Relaxed structures: Aea2 Si2CN4(100) on R3m GeTe(11-20)

3 cells of Si2CN4(100) on 4 of GeTe(11-20), with [01-1] along [1-102]; the film is strained by +2.9% and −0.3% in the plane and −1.6% along its normal. The learned potential PET-MAD placed the film on the substrate, for up to three pairs of terminations. DFT then relaxed up to 6 Å on each side of the interface, with the rest of the substrate held and the rest of the film rigid, and the same atoms of each slab alone.

The strained slab of Aea2 Si2CN4(100) alone (21 C, 84 N and 42 Si atoms), relaxed in r2SCAN+rVV10:
147
Lattice="4.6005 6.0019 0 -12.6775 6.0019 0 0 0 30.72" pbc="T T F"
N -1.908 3.925 6.623
N -11.893 5.925 6.623
N -4.6 7.926 6.623
Si -0.718 2.989 7.18
N 0.892 3.395 7.196
N -9.093 5.396 7.195
Si -3.41 6.991 7.18
N -1.8 7.397 7.196
Si -6.103 10.992 7.18
N -4.5 2.886 7.345
C 1.835 4.175 7.269
N 2.793 4.887 7.345
C -8.15 6.176 7.269
N -7.192 6.888 7.345
C -0.857 8.176 7.269
Si -3.169 3.943 7.712
Si 4.124 5.944 7.712
Si -5.861 7.944 7.712
N -1.127 1.529 7.982
N -3.819 5.53 7.982
N -6.512 9.531 7.982
N -2.587 3.459 9.314
N -5.279 7.461 9.314
N -7.972 11.462 9.314
Si -1.984 1.85 9.481
Si -4.677 5.851 9.481
Si -7.369 9.853 9.481
N -5.929 4.723 9.777
N 1.364 6.723 9.777
N -8.621 8.724 9.777
C -6.936 4.069 9.948
C 0.357 6.07 9.948
C -9.629 8.071 9.948
N -0.624 5.375 10.112
N -10.609 7.375 10.111
N -3.316 9.376 10.112
Si -2.141 4.65 10.483
Si -12.126 6.65 10.483
Si -4.834 8.651 10.483
N -0.715 1.809 10.668
N -3.407 5.81 10.668
N -6.099 9.812 10.668
N -2.049 3.818 12.003
N -12.034 5.818 12.003
N -4.742 7.819 12.003
Si -0.789 2.651 12.182
Si -3.482 6.653 12.182
Si -6.174 10.654 12.182
N 0.771 3.294 12.532
N -9.214 5.295 12.532
N -1.922 7.295 12.532
C 1.674 4.098 12.668
C -8.311 6.099 12.668
C -1.018 8.099 12.668
N -4.672 2.84 12.802
N 2.621 4.84 12.802
N -7.364 6.841 12.802
Si -3.345 3.867 13.163
Si 3.948 5.868 13.163
Si -6.037 7.868 13.163
N -1.261 1.463 13.348
N -3.954 5.464 13.348
N -6.646 9.465 13.348
N -2.605 3.465 14.676
N -5.297 7.466 14.676
N -7.989 11.468 14.676
Si -2 1.865 14.861
Si -4.692 5.866 14.861
Si -7.384 9.868 14.861
N -6.011 4.828 15.217
N 1.282 6.829 15.217
N -8.703 8.829 15.217
C -6.953 4.078 15.35
C 0.34 6.079 15.35
C -9.646 8.079 15.35
N -0.569 5.285 15.488
N -10.555 7.285 15.488
N -3.262 9.286 15.488
Si -2.134 4.653 15.841
Si -12.119 6.654 15.841
Si -4.826 8.654 15.841
N -0.706 1.814 16.022
N -3.399 5.815 16.022
N -6.091 9.817 16.022
N -2.049 3.818 17.363
N -12.034 5.818 17.363
N -4.742 7.819 17.363
Si -0.789 2.651 17.542
Si -3.482 6.653 17.542
Si -6.174 10.654 17.542
N 0.771 3.294 17.892
N -9.214 5.295 17.892
N -1.922 7.295 17.892
C 1.674 4.098 18.028
C -8.311 6.099 18.028
C -1.018 8.099 18.028
N -4.672 2.84 18.162
N 2.621 4.84 18.162
N -7.364 6.841 18.162
Si -3.345 3.867 18.523
Si 3.948 5.868 18.523
Si -6.037 7.868 18.523
N -1.261 1.463 18.708
N -3.954 5.464 18.708
N -6.646 9.465 18.708
N -2.609 3.46 20.037
N -5.301 7.461 20.037
N -7.993 11.463 20.037
Si -2.003 1.856 20.219
Si -4.696 5.857 20.219
Si -7.388 9.859 20.219
N -5.964 4.749 20.588
N 1.329 6.749 20.588
N -8.656 8.75 20.588
C -6.968 4.09 20.743
C 0.325 6.091 20.743
C -9.66 8.092 20.743
N -0.647 5.387 20.909
N -10.632 7.387 20.909
N -3.339 9.388 20.909
Si -2.161 4.656 21.219
Si -12.146 6.657 21.219
Si -4.853 8.658 21.219
N -0.735 1.816 21.395
N -3.428 5.818 21.395
N -6.12 9.819 21.395
N -2.172 3.751 22.725
N -4.865 7.752 22.725
N -7.557 11.753 22.725
Si -0.96 2.543 22.997
Si -3.652 6.544 22.997
Si -6.345 10.545 22.997
N 0.522 3.391 23.347
N -9.464 5.392 23.347
N -2.171 7.392 23.347
C 1.538 4.011 23.411
C -8.447 6.012 23.411
C -1.154 8.012 23.411
N -4.664 2.573 23.458
Si -3.687 3.924 23.503
N 2.629 4.574 23.458
Si 3.606 5.925 23.503
N -7.356 6.574 23.458
Si -6.38 7.926 23.503
N -1.431 1.366 24.082
N -4.123 5.367 24.082
N -6.815 9.368 24.082
